Relaxed surfaces of Ir2BeAl (Fm-3m)

Miller indices refer to the conventional cell with roughly a = 5.8 Å. A slab's termination, or an adsorbate's site, needn't be the most stable one. Unless it was free, the lattice is the bulk crystal's, which may come from another functional.

A (100) slab with Be4Ir2 beyond the crystal's formula (Al3Be7Ir8), relaxed in r2SCAN:
18
Lattice="4.1028 0 0 0 4.1028 0 0 0 25.9245" pbc="T T F"
Be 0 0 7.532
Be 2.051 2.051 7.574
Ir 2.051 0 8.56
Ir 0 2.051 8.56
Be 2.051 2.051 10.047
Al 0 0 10.078
Ir 2.051 0 11.52
Ir 0 2.051 11.52
Be 0 0 12.962
Al 2.051 2.051 12.962
Ir 2.051 0 14.405
Ir 0 2.051 14.405
Al 0 0 15.846
Be 2.051 2.051 15.877
Ir 2.051 0 17.364
Ir 0 2.051 17.364
Be 0 0 18.393
Be 2.051 2.051 18.35

A (100) slab with Be4 beyond the crystal's formula (Al6Be10Ir12), relaxed in r2SCAN:
28
Lattice="5.8023 0 0 0 5.8023 0 0 0 23.0234" pbc="T T F"
Al 0 2.901 7.239
Be 0 0 7.504
Be 2.901 0 7.531
Be 2.901 2.901 7.502
Ir 1.464 1.437 8.528
Ir 4.338 1.437 8.528
Ir 1.464 4.365 8.528
Ir 4.338 4.365 8.528
Al 0 0 10.07
Be 2.901 0 10.058
Be 0 2.901 10.056
Al 2.901 2.901 10.07
Ir 1.451 1.451 11.512
Ir 4.352 1.451 11.512
Ir 1.451 4.351 11.512
Ir 4.352 4.351 11.512
Be 0 0 12.966
Al 2.901 0 12.953
Al 0 2.901 12.954
Be 2.901 2.901 12.968
Ir 1.437 1.437 14.495
Ir 4.366 1.437 14.495
Ir 1.437 4.365 14.495
Ir 4.366 4.365 14.495
Be 0 0 15.493
Be 2.901 0 15.519
Be 0 2.901 15.522
Al 2.901 2.901 15.784
